Relaxed structures from a DFT study of Pt(MeCp)Me3 adsorbed on bare Co(0001)

They can include metastable forms and reference structures, such as a clean host or a free molecule. Learned potentials proposed many of the starting structures, and made any amorphous part.

A slab (C9Co64H16Pt, net moment 115.3 μB), relaxed in r2SCAN+rVV10 with the first 32 atoms held:
90
Lattice="9.8533 0 0 -4.9267 8.5332 0 0 0 27" pbc="T T F"
Co 0 1.422 5
Co 2.463 1.422 5
Co 4.927 1.422 5
Co 7.39 1.422 5
Co -1.232 3.555 5
Co 1.232 3.555 5
Co 3.695 3.555 5
Co 6.158 3.555 5
Co -2.463 5.689 5
Co 0 5.689 5
Co 2.463 5.689 5
Co 4.927 5.689 5
Co -3.695 7.822 5
Co -1.232 7.822 5
Co 1.232 7.822 5
Co 3.695 7.822 5
Co 1.232 0.711 7.001
Co 3.695 0.711 7.001
Co 6.158 0.711 7.001
Co 8.622 0.711 7.001
Co 0 2.844 7.001
Co 2.463 2.844 7.001
Co 4.927 2.844 7.001
Co 7.39 2.844 7.001
Co -1.232 4.978 7.001
Co 1.232 4.978 7.001
Co 3.695 4.978 7.001
Co 6.158 4.978 7.001
Co -2.463 7.111 7.001
Co 0 7.111 7.001
Co 2.463 7.111 7.001
Co 4.927 7.111 7.001
Co -0.046 1.448 9.047
Co 7.349 1.449 9.049
Co 4.883 5.713 9.05
Co -3.735 7.843 9.047
Co 2.423 1.453 9.094
Co 4.881 1.452 9.096
Co -1.274 3.588 9.051
Co 1.208 3.572 9.069
Co 3.654 3.568 9.11
Co 6.1 3.573 9.071
Co -2.504 5.714 9.058
Co -0.044 5.713 9.06
Co 2.421 5.714 9.052
Co 1.186 7.843 9.051
Co 3.651 7.849 9.062
Co -1.274 7.861 9.068
Co 1.157 0.706 10.959
Co 3.656 0.731 11.047
Co 6.159 0.706 10.959
Co 8.585 0.734 10.986
Co -0.044 2.868 10.964
Co 7.364 2.868 10.968
Co -1.268 5.004 10.993
Co 1.19 5.003 10.973
Co 3.656 5.038 10.974
Co 6.128 5.004 10.97
Co -2.498 7.134 10.985
Co -0.038 7.133 10.986
Co 2.426 7.135 10.983
Co 4.892 7.136 10.98
Co 2.41 2.873 11.091
Co 4.914 2.869 11.088
H 3.616 0.914 12.925
C 3.648 2.033 12.875
C 2.496 2.82 13.327
H 5.836 2.342 13.414
H 1.478 2.459 13.394
C 4.836 2.752 13.354
H 5.665 5.659 13.582
C 2.999 4.021 13.951
C 4.411 3.988 13.971
H 2.387 4.845 14.292
C 5.323 5.063 14.44
H 6.211 4.65 14.922
H 4.819 5.737 15.134
H -0.389 8.41 15.345
Pt 3.626 2.311 15.384
H -2.166 8.385 15.52
C 3.686 0.314 15.871
H 1.191 2.183 16.29
H 5.939 2.122 16.572
C 2.132 2.442 16.779
H 3.793 0.139 16.941
C 4.991 2.563 16.884
H 5.111 3.637 17.041
H 2.093 3.471 17.138
H 2.303 1.767 17.616
H 4.658 2.093 17.808

A slab (C9Co64H16Pt, net moment 115.3 μB), relaxed in r2SCAN+rVV10 with the first 32 atoms held:
90
Lattice="9.8533 0 0 -4.9267 8.5332 0 0 0 27" pbc="T T F"
Co 0 1.422 5
Co 2.463 1.422 5
Co 4.927 1.422 5
Co 7.39 1.422 5
Co -1.232 3.555 5
Co 1.232 3.555 5
Co 3.695 3.555 5
Co 6.158 3.555 5
Co -2.463 5.689 5
Co 0 5.689 5
Co 2.463 5.689 5
Co 4.927 5.689 5
Co -3.695 7.822 5
Co -1.232 7.822 5
Co 1.232 7.822 5
Co 3.695 7.822 5
Co 1.232 0.711 7.001
Co 3.695 0.711 7.001
Co 6.158 0.711 7.001
Co 8.622 0.711 7.001
Co 0 2.844 7.001
Co 2.463 2.844 7.001
Co 4.927 2.844 7.001
Co 7.39 2.844 7.001
Co -1.232 4.978 7.001
Co 1.232 4.978 7.001
Co 3.695 4.978 7.001
Co 6.158 4.978 7.001
Co -2.463 7.111 7.001
Co 0 7.111 7.001
Co 2.463 7.111 7.001
Co 4.927 7.111 7.001
Co 3.652 3.579 9.05
Co 4.887 5.709 9.047
Co 1.191 7.849 9.049
Co 3.649 7.848 9.047
Co -0.023 1.438 9.07
Co 2.423 1.434 9.11
Co 4.869 1.439 9.071
Co 7.348 1.454 9.051
Co -1.275 3.579 9.06
Co 1.189 3.58 9.052
Co 6.119 3.58 9.058
Co -2.505 5.727 9.068
Co -0.045 5.709 9.05
Co 2.42 5.715 9.062
Co -3.735 7.853 9.094
Co -1.277 7.852 9.095
Co 6.133 0.734 10.968
Co 8.579 0.734 10.964
Co -0.04 2.868 10.973
Co 2.425 2.904 10.974
Co 4.896 2.87 10.97
Co 7.354 2.87 10.993
Co -1.269 4.999 10.985
Co 1.195 5 10.983
Co 3.661 5.001 10.98
Co 6.124 4.999 10.985
Co -2.502 7.13 11.046
Co 0.002 7.104 10.959
Co 2.428 7.133 10.987
Co 4.852 7.106 10.959
Co 1.179 0.739 11.091
Co 3.683 0.735 11.088
H -2.537 7.306 12.92
C -2.505 8.426 12.873
C 1.269 0.677 13.33
H 4.609 0.202 13.41
H 0.252 0.316 13.396
C 3.609 0.611 13.352
H 4.433 3.52 13.59
C 3.185 1.844 13.976
C 1.772 1.876 13.959
H 1.161 2.697 14.306
C 4.097 2.918 14.446
H 4.989 2.503 14.92
H 3.596 3.586 15.148
H -1.64 6.247 15.296
Pt 2.404 0.157 15.381
H -3.41 6.239 15.534
C -2.469 6.69 15.855
H -0.029 0.066 16.295
H -0.21 8.463 16.566
C 0.921 0.286 16.787
C 3.779 0.393 16.876
H -2.325 6.508 16.919
H 3.921 1.465 17.024
H 0.91 1.305 17.177
H -3.849 8.116 17.603
H -1.489 8.472 17.805

A slab (C9Co64H16Pt, net moment 115.2 μB), relaxed in r2SCAN+rVV10 with the first 32 atoms held:
90
Lattice="9.8533 0 0 -4.9267 8.5332 0 0 0 27" pbc="T T F"
Co 0 1.422 5
Co 2.463 1.422 5
Co 4.927 1.422 5
Co 7.39 1.422 5
Co -1.232 3.555 5
Co 1.232 3.555 5
Co 3.695 3.555 5
Co 6.158 3.555 5
Co -2.463 5.689 5
Co 0 5.689 5
Co 2.463 5.689 5
Co 4.927 5.689 5
Co -3.695 7.822 5
Co -1.232 7.822 5
Co 1.232 7.822 5
Co 3.695 7.822 5
Co 1.232 0.711 7.001
Co 3.695 0.711 7.001
Co 6.158 0.711 7.001
Co 8.622 0.711 7.001
Co 0 2.844 7.001
Co 2.463 2.844 7.001
Co 4.927 2.844 7.001
Co 7.39 2.844 7.001
Co -1.232 4.978 7.001
Co 1.232 4.978 7.001
Co 3.695 4.978 7.001
Co 6.158 4.978 7.001
Co -2.463 7.111 7.001
Co 0 7.111 7.001
Co 2.463 7.111 7.001
Co 4.927 7.111 7.001
Co -0.046 1.451 9.048
Co -2.5 5.71 9.05
Co 2.415 5.715 9.049
Co 4.887 5.715 9.046
Co -3.738 7.844 9.046
Co 2.428 1.446 9.093
Co 7.345 1.448 9.053
Co 4.874 1.455 9.112
Co -1.274 3.583 9.059
Co 1.202 3.574 9.067
Co 3.655 3.576 9.092
Co 6.102 3.57 9.07
Co -0.044 5.713 9.06
Co 1.187 7.848 9.054
Co 3.652 7.847 9.062
Co -1.271 7.866 9.07
Co 1.155 0.711 10.958
Co 6.154 0.712 10.976
Co 8.589 0.731 10.98
Co -0.034 2.866 10.983
Co 2.425 2.864 11.045
Co 7.36 2.868 10.97
Co -1.265 4.998 10.993
Co 1.195 4.997 10.984
Co 3.655 5.046 10.957
Co 6.13 5.008 10.968
Co -2.501 7.124 10.966
Co -0.035 7.126 10.975
Co 2.429 7.13 10.984
Co 4.893 7.131 10.985
Co 3.658 0.714 11.091
Co 4.904 2.887 11.087
C 3.541 2.223 12.869
H 2.551 2.75 12.915
C 3.651 0.834 13.329
H 2.834 0.128 13.393
C 4.751 2.9 13.351
H 4.89 3.972 13.407
H 7.686 2.18 13.593
C 4.94 0.679 13.96
C 5.612 1.923 13.977
H 0.425 8.275 14.309
C 6.996 2.185 14.449
H 7.076 3.164 14.925
H 7.328 1.417 15.148
H 2.062 4.045 15.297
Pt 3.755 2.074 15.38
H 1.184 2.507 15.534
C 2.04 3.105 15.855
H -2.453 8.53 16.278
H 4.697 4.196 16.573
C 3.13 0.712 16.776
C 4.634 3.15 16.88
H 1.953 3.32 16.92
H 5.636 2.743 17.03
H 4.01 0.2 17.168
H 2.591 1.192 17.592
H 4.067 3.078 17.807

A slab (C9Co64H16Pt, net moment 115.4 μB), relaxed in r2SCAN+rVV10 with the first 32 atoms held:
90
Lattice="9.8533 0 0 -4.9267 8.5332 0 0 0 27" pbc="T T F"
Co 0 1.422 5
Co 2.463 1.422 5
Co 4.927 1.422 5
Co 7.39 1.422 5
Co -1.232 3.555 5
Co 1.232 3.555 5
Co 3.695 3.555 5
Co 6.158 3.555 5
Co -2.463 5.689 5
Co 0 5.689 5
Co 2.463 5.689 5
Co 4.927 5.689 5
Co -3.695 7.822 5
Co -1.232 7.822 5
Co 1.232 7.822 5
Co 3.695 7.822 5
Co 1.232 0.711 7.001
Co 3.695 0.711 7.001
Co 6.158 0.711 7.001
Co 8.622 0.711 7.001
Co 0 2.844 7.001
Co 2.463 2.844 7.001
Co 4.927 2.844 7.001
Co 7.39 2.844 7.001
Co -1.232 4.978 7.001
Co 1.232 4.978 7.001
Co 3.695 4.978 7.001
Co 6.158 4.978 7.001
Co -2.463 7.111 7.001
Co 0 7.111 7.001
Co 2.463 7.111 7.001
Co 4.927 7.111 7.001
Co -0.041 1.437 9.088
Co 2.417 1.443 9.069
Co 4.886 1.448 9.055
Co 7.355 1.443 9.068
Co -1.273 3.581 9.054
Co 1.19 3.581 9.053
Co 3.655 3.58 9.059
Co 6.117 3.58 9.06
Co -2.506 5.714 9.059
Co -0.041 5.714 9.06
Co 2.423 5.713 9.057
Co 4.886 5.713 9.055
Co -1.272 7.845 9.061
Co 1.188 7.845 9.06
Co -3.735 7.852 9.073
Co 3.652 7.852 9.072
Co 1.213 0.733 11.033
Co 3.673 0.731 10.98
Co 6.112 0.731 10.978
Co 8.571 0.732 11.035
Co -0.034 2.882 10.975
Co 2.436 2.877 10.976
Co 4.892 2.868 10.989
Co 7.348 2.878 10.976
Co -1.267 5 10.984
Co 1.197 5 10.984
Co 3.662 5 10.988
Co 6.123 4.999 10.992
Co -2.491 7.121 10.984
Co -0.034 7.127 10.991
Co 2.422 7.12 10.983
Co 4.892 7.119 10.976
H 1.395 1.254 13.032
H 8.394 1.27 13.005
H 3.78 8.135 13.642
H 2.442 3.641 13.729
H -3.82 8.125 13.68
H -0.288 4.226 13.781
C 1.357 0.62 13.946
C 8.43 0.623 13.91
H 7.427 0.623 14.344
H 2.352 0.645 14.399
C -0.157 3.799 14.767
C 2.44 3.8 14.812
H 2.728 4.843 14.977
Pt -0.046 1.502 15.156
H 3.205 3.163 15.256
C 1.097 3.536 15.397
H 7.596 3.524 15.49
H 4.991 7.393 15.499
C -1.198 3.443 15.682
C 4.817 8.235 16.169
H 3.835 8.122 16.632
C 0.827 2.992 16.686
C -0.598 2.945 16.863
H -4.266 8.24 16.941
H 1.57 2.705 17.415
H -1.117 2.593 17.741

A slab (C9Co64H16Pt, net moment 115.9 μB), relaxed in r2SCAN+rVV10 with the first 32 atoms held:
90
Lattice="9.8533 0 0 -4.9267 8.5332 0 0 0 27" pbc="T T F"
Co 0 1.422 5
Co 2.463 1.422 5
Co 4.927 1.422 5
Co 7.39 1.422 5
Co -1.232 3.555 5
Co 1.232 3.555 5
Co 3.695 3.555 5
Co 6.158 3.555 5
Co -2.463 5.689 5
Co 0 5.689 5
Co 2.463 5.689 5
Co 4.927 5.689 5
Co -3.695 7.822 5
Co -1.232 7.822 5
Co 1.232 7.822 5
Co 3.695 7.822 5
Co 1.232 0.711 7.001
Co 3.695 0.711 7.001
Co 6.158 0.711 7.001
Co 8.622 0.711 7.001
Co 0 2.844 7.001
Co 2.463 2.844 7.001
Co 4.927 2.844 7.001
Co 7.39 2.844 7.001
Co -1.232 4.978 7.001
Co 1.232 4.978 7.001
Co 3.695 4.978 7.001
Co 6.158 4.978 7.001
Co -2.463 7.111 7.001
Co 0 7.111 7.001
Co 2.463 7.111 7.001
Co 4.927 7.111 7.001
Co -0.028 1.427 9.045
Co 7.362 1.443 9.036
Co 3.664 3.546 9.025
Co -1.261 3.575 9.037
Co 1.217 3.565 9.045
Co 2.431 1.426 9.068
Co 4.904 1.429 9.059
Co 6.116 3.589 9.072
Co -2.507 5.71 9.093
Co -0.045 5.706 9.06
Co 2.423 5.73 9.05
Co 4.907 5.721 9.065
Co -3.722 7.832 9.075
Co -1.252 7.826 9.082
Co 1.204 7.825 9.094
Co 3.661 7.819 9.111
Co -0.024 2.868 10.948
Co 1.207 4.95 10.944
Co 3.658 4.959 10.876
Co 1.178 0.734 10.999
Co 6.193 0.74 10.962
Co 8.587 0.738 10.959
Co 3.703 0.754 10.989
Co 2.452 2.833 11.018
Co 4.894 2.842 11.021
Co 7.364 2.885 10.953
Co -1.279 4.992 10.975
Co -2.47 7.149 11.049
Co -0.014 7.116 11.048
Co 6.103 4.975 11.059
Co 4.902 7.145 11.111
Co 2.399 7.113 11.19
C 3.689 2.141 12.649
C -3.561 8.057 12.694
H 0.027 7.178 12.883
C 1.158 7.237 12.937
H 1.447 0.572 13.042
H 3.706 1.129 13.094
H 2.798 2.657 13.065
H 4.559 2.685 13.065
Pt 3.834 5.857 13.054
H -2.671 7.521 13.085
H 5.428 7.627 13.221
H 6.343 0.916 13.392
C 1.68 8.423 13.635
H 1.261 5.123 13.679
C 1.74 6.099 13.683
H 6.239 4.926 13.802
C 5.325 5.186 14.343
C 2.512 8.041 14.654
C 2.537 6.597 14.768
H 4.961 4.301 14.873
H 5.553 5.972 15.068
H 7.978 0.178 15.311
H 2.797 4.8 15.918
C 2.785 5.88 16.059
H 3.733 6.172 16.512
H 1.991 6.121 16.773

A slab (C9Co64H16Pt, net moment 103.2 μB), relaxed in rev-vdW-DF2 with the first 32 atoms held:
90
Lattice="9.8918 0 0 -4.9459 8.5665 0 0 0 27.1053" pbc="T T F"
Co 0 1.428 5.019
Co 2.473 1.428 5.019
Co 4.946 1.428 5.019
Co 7.419 1.428 5.019
Co -1.237 3.569 5.019
Co 1.237 3.569 5.019
Co 3.709 3.569 5.019
Co 6.182 3.569 5.019
Co -2.473 5.711 5.019
Co 0 5.711 5.019
Co 2.473 5.711 5.019
Co 4.946 5.711 5.019
Co -3.709 7.853 5.019
Co -1.237 7.853 5.019
Co 1.237 7.853 5.019
Co 3.709 7.853 5.019
Co 1.237 0.714 7.028
Co 3.709 0.714 7.028
Co 6.182 0.714 7.028
Co 8.656 0.714 7.028
Co 0 2.855 7.028
Co 2.473 2.855 7.028
Co 4.946 2.855 7.028
Co 7.419 2.855 7.028
Co -1.237 4.997 7.028
Co 1.237 4.997 7.028
Co 3.709 4.997 7.028
Co 6.182 4.997 7.028
Co -2.473 7.139 7.028
Co 0 7.139 7.028
Co 2.473 7.139 7.028
Co 4.946 7.139 7.028
Co 0.006 1.424 9.055
Co 2.484 1.431 9.081
Co 4.952 1.429 9.083
Co 7.43 1.424 9.055
Co 3.72 3.549 9.101
Co -1.228 3.569 9.063
Co 1.26 3.559 9.075
Co 6.175 3.557 9.075
Co -2.464 5.707 9.066
Co 0.006 5.706 9.068
Co 2.48 5.704 9.061
Co 4.952 5.704 9.06
Co -3.7 7.844 9.057
Co 1.244 7.843 9.058
Co 3.717 7.848 9.064
Co -1.228 7.857 9.072
Co 1.208 0.688 10.976
Co 3.712 0.705 11.044
Co 6.222 0.685 10.979
Co 8.66 0.71 11.011
Co -0.011 2.853 10.994
Co 7.438 2.852 10.996
Co -1.233 4.997 11.015
Co 1.23 5.006 11.001
Co 3.709 5.027 10.993
Co 6.195 5.004 10.995
Co -2.473 7.133 11.009
Co 0.008 7.133 11.011
Co 2.479 7.138 11.01
Co 4.951 7.138 11.005
Co 2.454 2.866 11.09
Co 4.978 2.856 11.098
C 3.718 1.994 12.822
H 3.688 0.862 12.901
C 4.905 2.723 13.313
C 2.55 2.783 13.269
H 5.902 2.295 13.424
H 1.534 2.399 13.369
H 5.736 5.631 13.606
C 3.049 3.98 13.924
C 4.465 3.95 13.963
H 2.427 4.803 14.274
C 5.371 5.026 14.458
H 6.255 4.609 14.963
H 4.847 5.702 15.149
Pt 3.652 2.263 15.354
H -0.463 8.347 15.354
H -2.259 8.39 15.434
C 3.616 0.252 15.84
H 1.201 2.211 16.266
H 5.985 2.011 16.52
C 2.154 2.465 16.753
H 3.66 0.068 16.922
C 5.037 2.449 16.865
H 2.141 3.512 17.084
H 5.166 3.522 17.065
H 2.314 1.805 17.614
H 4.708 1.938 17.778

A slab (C9Co64H16Pt, net moment 105.9 μB), relaxed in vdW-DF2 with the first 32 atoms held:
90
Lattice="10.2031 0 0 -5.1016 8.8362 0 0 0 27.9585" pbc="T T F"
Co 0 1.472 5.178
Co 2.55 1.472 5.178
Co 5.102 1.472 5.178
Co 7.652 1.472 5.178
Co -1.276 3.681 5.178
Co 1.276 3.681 5.178
Co 3.826 3.681 5.178
Co 6.377 3.681 5.178
Co -2.55 5.891 5.178
Co 0 5.891 5.178
Co 2.55 5.891 5.178
Co 5.102 5.891 5.178
Co -3.826 8.1 5.178
Co -1.276 8.1 5.178
Co 1.276 8.1 5.178
Co 3.826 8.1 5.178
Co 1.276 0.736 7.249
Co 3.826 0.736 7.249
Co 6.377 0.736 7.249
Co 8.928 0.736 7.249
Co 0 2.945 7.249
Co 2.55 2.945 7.249
Co 5.102 2.945 7.249
Co 7.652 2.945 7.249
Co -1.276 5.155 7.249
Co 1.276 5.155 7.249
Co 3.826 5.155 7.249
Co 6.377 5.155 7.249
Co -2.55 7.363 7.249
Co 0 7.363 7.249
Co 2.55 7.363 7.249
Co 5.102 7.363 7.249
Co 0.012 1.465 9.357
Co 2.563 1.469 9.361
Co 5.116 1.466 9.358
Co 7.666 1.465 9.358
Co -1.262 3.676 9.358
Co 1.292 3.673 9.362
Co 3.839 3.673 9.367
Co 6.389 3.673 9.359
Co -2.536 5.884 9.358
Co 0.013 5.884 9.36
Co 2.564 5.884 9.358
Co 5.113 5.883 9.358
Co -3.812 8.092 9.356
Co -1.262 8.092 9.359
Co 1.288 8.092 9.359
Co 3.839 8.093 9.358
Co 1.28 0.725 11.354
Co 3.837 0.724 11.351
Co 6.391 0.727 11.358
Co 8.938 0.731 11.364
Co 0.003 2.939 11.356
Co 2.555 2.939 11.377
Co 5.124 2.936 11.363
Co 7.668 2.939 11.36
Co -1.265 5.149 11.363
Co 1.279 5.155 11.353
Co 3.835 5.159 11.359
Co 6.392 5.154 11.352
Co -2.541 7.358 11.361
Co 0.01 7.358 11.364
Co 2.56 7.362 11.36
Co 5.112 7.362 11.358
H 6.348 5.501 14.157
H 3.263 1.299 14.435
H 1.535 3.367 14.452
C 3.519 2.339 14.564
C 2.605 3.431 14.574
H 5.755 2.289 14.808
C 4.841 2.862 14.784
C 3.362 4.638 14.8
H 2.961 5.639 14.841
C 4.743 4.288 14.92
C 5.891 5.241 15.119
H 5.559 6.171 15.585
H 6.673 4.801 15.743
Pt 3.544 3.262 16.859
H 2.716 0.867 17.67
H 4.501 0.945 17.738
H 1.016 3.234 17.689
H 1.698 4.875 17.893
C 3.574 1.467 17.974
C 1.875 3.809 18.037
H 5.771 3.726 18.225
H 4.74 5.189 18.235
C 4.759 4.107 18.365
H 3.523 1.668 19.043
H 2.055 3.602 19.091
H 4.401 3.847 19.36

The free adsorbate (C9H16Pt), relaxed in rev-vdW-DF2:
26
C9H16Pt
Pt 0.311 0.17 -0.373
C -1.72 -0.983 -0.364
C -1.593 -0.351 0.915
C -1.535 -1.043 2.239
C -1.566 1.06 0.701
C -1.702 1.303 -0.711
C -1.798 0.047 -1.362
H -1.786 -2.054 -0.539
H -1.009 -0.432 2.984
H -1.021 -2.011 2.164
H -2.552 -1.232 2.619
H -1.488 1.816 1.478
H -1.724 2.277 -1.192
H -1.899 -0.111 -2.433
C 1.685 -0.715 0.893
H 1.534 -0.312 1.906
H 2.72 -0.522 0.584
H 1.511 -1.801 0.898
C 1.652 1.748 -0.462
H 1.616 2.302 0.486
H 1.36 2.413 -1.288
H 2.678 1.398 -0.634
C 1.437 -0.631 -1.916
H 1.332 0.007 -2.805
H 2.5 -0.703 -1.652
H 1.056 -1.638 -2.138

The free adsorbate (C9H16Pt), relaxed in vdW-DF2:
26
C9H16Pt
Pt 0.387 0.175 -0.39
C -1.783 -0.98 -0.356
C -1.654 -0.351 0.926
C -1.594 -1.051 2.258
C -1.63 1.061 0.712
C -1.78 1.307 -0.699
C -1.878 0.05 -1.353
H -1.855 -2.043 -0.53
H -1.057 -0.453 2.997
H -1.095 -2.02 2.177
H -2.602 -1.23 2.645
H -1.56 1.812 1.483
H -1.818 2.275 -1.173
H -1.995 -0.105 -2.414
C 1.766 -0.744 0.922
H 1.595 -0.338 1.92
H 2.795 -0.552 0.621
H 1.576 -1.818 0.915
C 1.734 1.806 -0.474
H 1.683 2.341 0.475
H 1.424 2.46 -1.289
H 2.753 1.463 -0.647
C 1.511 -0.659 -1.977
H 1.35 -0.052 -2.868
H 2.573 -0.681 -1.737
H 1.152 -1.675 -2.146

A slab (C9Co64H16Pt, net moment 103.3 μB), relaxed in rev-vdW-DF2 with the first 32 atoms held:
90
Lattice="9.8918 0 0 -4.9459 8.5665 0 0 0 27.1053" pbc="T T F"
Co 0 1.428 5.019
Co 2.473 1.428 5.019
Co 4.946 1.428 5.019
Co 7.419 1.428 5.019
Co -1.237 3.569 5.019
Co 1.237 3.569 5.019
Co 3.709 3.569 5.019
Co 6.182 3.569 5.019
Co -2.473 5.711 5.019
Co 0 5.711 5.019
Co 2.473 5.711 5.019
Co 4.946 5.711 5.019
Co -3.709 7.853 5.019
Co -1.237 7.853 5.019
Co 1.237 7.853 5.019
Co 3.709 7.853 5.019
Co 1.237 0.714 7.028
Co 3.709 0.714 7.028
Co 6.182 0.714 7.028
Co 8.656 0.714 7.028
Co 0 2.855 7.028
Co 2.473 2.855 7.028
Co 4.946 2.855 7.028
Co 7.419 2.855 7.028
Co -1.237 4.997 7.028
Co 1.237 4.997 7.028
Co 3.709 4.997 7.028
Co 6.182 4.997 7.028
Co -2.473 7.139 7.028
Co 0 7.139 7.028
Co 2.473 7.139 7.028
Co 4.946 7.139 7.028
Co 7.429 1.431 9.044
Co 3.717 3.544 9.028
Co 0.004 1.421 9.054
Co 2.476 1.418 9.067
Co 4.955 1.425 9.063
Co -1.231 3.573 9.056
Co 1.245 3.56 9.052
Co 6.182 3.579 9.068
Co -2.476 5.713 9.09
Co -0.005 5.713 9.065
Co 2.463 5.729 9.053
Co 4.958 5.723 9.069
Co -3.705 7.846 9.081
Co -1.225 7.84 9.077
Co 1.248 7.839 9.082
Co 3.706 7.832 9.103
Co 3.692 4.962 10.897
Co 1.216 0.72 11.014
Co 3.741 0.742 10.997
Co 6.234 0.729 10.97
Co 8.646 0.727 10.986
Co 2.485 2.837 11.023
Co 4.95 2.849 11.028
Co -0.005 2.852 10.986
Co 7.428 2.876 10.984
Co -1.251 4.995 10.997
Co 1.233 4.953 10.97
Co 0.019 7.13 11.045
Co 6.156 4.991 11.053
Co -2.467 7.153 11.058
Co 4.96 7.157 11.12
Co 2.439 7.116 11.173
C 3.743 2.133 12.641
C -3.547 8.058 12.682
H 0.043 7.176 12.842
C 1.191 7.235 12.904
H 1.465 0.556 13.025
H 2.841 2.661 13.045
H 3.753 1.119 13.1
H 4.615 2.685 13.068
Pt 3.841 5.903 13.087
H -2.638 7.533 13.074
H 5.483 7.617 13.223
H 6.373 0.913 13.287
C 1.708 8.455 13.557
H 1.266 5.146 13.748
C 1.753 6.126 13.713
H 6.245 4.965 13.837
C 5.323 5.208 14.386
C 2.528 8.115 14.611
C 2.544 6.674 14.789
H 4.947 4.3 14.885
H 5.541 5.978 15.141
H 8.005 0.251 15.253
H 2.813 4.92 16.022
C 2.781 6.014 16.115
H 3.723 6.344 16.575
H 1.965 6.273 16.811

A slab (C9Co64H16Pt, net moment 106.1 μB), relaxed in vdW-DF2 with the first 32 atoms held:
90
Lattice="10.2031 0 0 -5.1016 8.8362 0 0 0 27.9585" pbc="T T F"
Co 0 1.472 5.178
Co 2.55 1.472 5.178
Co 5.102 1.472 5.178
Co 7.652 1.472 5.178
Co -1.276 3.681 5.178
Co 1.276 3.681 5.178
Co 3.826 3.681 5.178
Co 6.377 3.681 5.178
Co -2.55 5.891 5.178
Co 0 5.891 5.178
Co 2.55 5.891 5.178
Co 5.102 5.891 5.178
Co -3.826 8.1 5.178
Co -1.276 8.1 5.178
Co 1.276 8.1 5.178
Co 3.826 8.1 5.178
Co 1.276 0.736 7.249
Co 3.826 0.736 7.249
Co 6.377 0.736 7.249
Co 8.928 0.736 7.249
Co 0 2.945 7.249
Co 2.55 2.945 7.249
Co 5.102 2.945 7.249
Co 7.652 2.945 7.249
Co -1.276 5.155 7.249
Co 1.276 5.155 7.249
Co 3.826 5.155 7.249
Co 6.377 5.155 7.249
Co -2.55 7.363 7.249
Co 0 7.363 7.249
Co 2.55 7.363 7.249
Co 5.102 7.363 7.249
Co 7.667 1.472 9.347
Co 3.839 3.664 9.343
Co 0.003 5.884 9.343
Co 2.56 5.891 9.349
Co -3.81 8.106 9.336
Co 0.006 1.473 9.357
Co 2.562 1.46 9.378
Co 5.109 1.466 9.372
Co -1.259 3.679 9.357
Co 1.283 3.668 9.366
Co 6.372 3.685 9.365
Co -2.554 5.883 9.36
Co 5.113 5.891 9.362
Co -1.261 8.102 9.358
Co 1.289 8.086 9.352
Co 3.823 8.102 9.379
Co 6.428 0.71 11.317
Co 7.623 2.973 11.322
Co 1.266 5.141 11.326
Co 3.796 5.124 11.326
Co -1.279 5.155 11.339
Co -2.534 7.373 11.333
Co 0.006 7.358 11.336
Co 5.142 7.395 11.343
Co 1.248 0.732 11.368
Co 3.833 0.738 11.407
Co 8.923 0.761 11.395
Co 0.002 2.945 11.408
Co 2.594 2.941 11.367
Co 5.113 2.903 11.402
Co 6.379 5.162 11.41
Co 2.554 7.347 11.411
C 0.018 1.532 13.149
C 3.838 2.164 13.163
H 0.895 0.999 13.546
Pt 4.592 6.148 13.459
H 9.336 1.024 13.555
H 3.804 1.152 13.593
H 0.032 2.544 13.58
H 2.966 2.71 13.552
H 4.727 2.658 13.577
H 0.314 7.79 14.2
H 6.941 5.168 14.316
H 1.464 5.4 14.405
C 1.316 7.593 14.558
C 1.911 6.351 14.655
C 6.018 5.418 14.837
C 2.223 8.593 15.102
H 7.107 0.815 15.176
C 3.262 6.525 15.219
H 5.599 4.53 15.317
C 3.374 7.977 15.538
H 6.201 6.195 15.581
H -4.731 8.485 15.763
H 3.62 5.802 15.948
C 4.517 8.615 16.281
H 9.45 0.85 16.408
H 4.633 8.174 17.277
